Relaxed surfaces of TiTaTe4 (P2/m)

Miller indices refer to the conventional cell with roughly a = 6.5 Å, b = 3.7 Å, c = 6.9 Å, beta = 90.1°. A slab's termination, or an adsorbate's site, needn't be the most stable one. Unless it was free, the lattice is the bulk crystal's, which may come from another functional.

A (001) slab (2 Ta, 8 Te and 2 Ti atoms), relaxed in r2SCAN+D4:
12
Lattice="3.752 0 0 0 6.5026 0 0 0 25.2574" pbc="T T F"
Te 0 4.347 7.45
Te 1.876 1.062 7.472
Ta 1.876 3.245 9.212
Ti 0 6.496 9.216
Te 1.876 5.424 10.942
Te 0 2.147 10.963
Te 1.876 1.065 14.315
Te 0 4.342 14.295
Ta 1.876 3.245 16.046
Ti 0 6.496 16.041
Te 0 2.143 17.808
Te 1.876 5.428 17.786
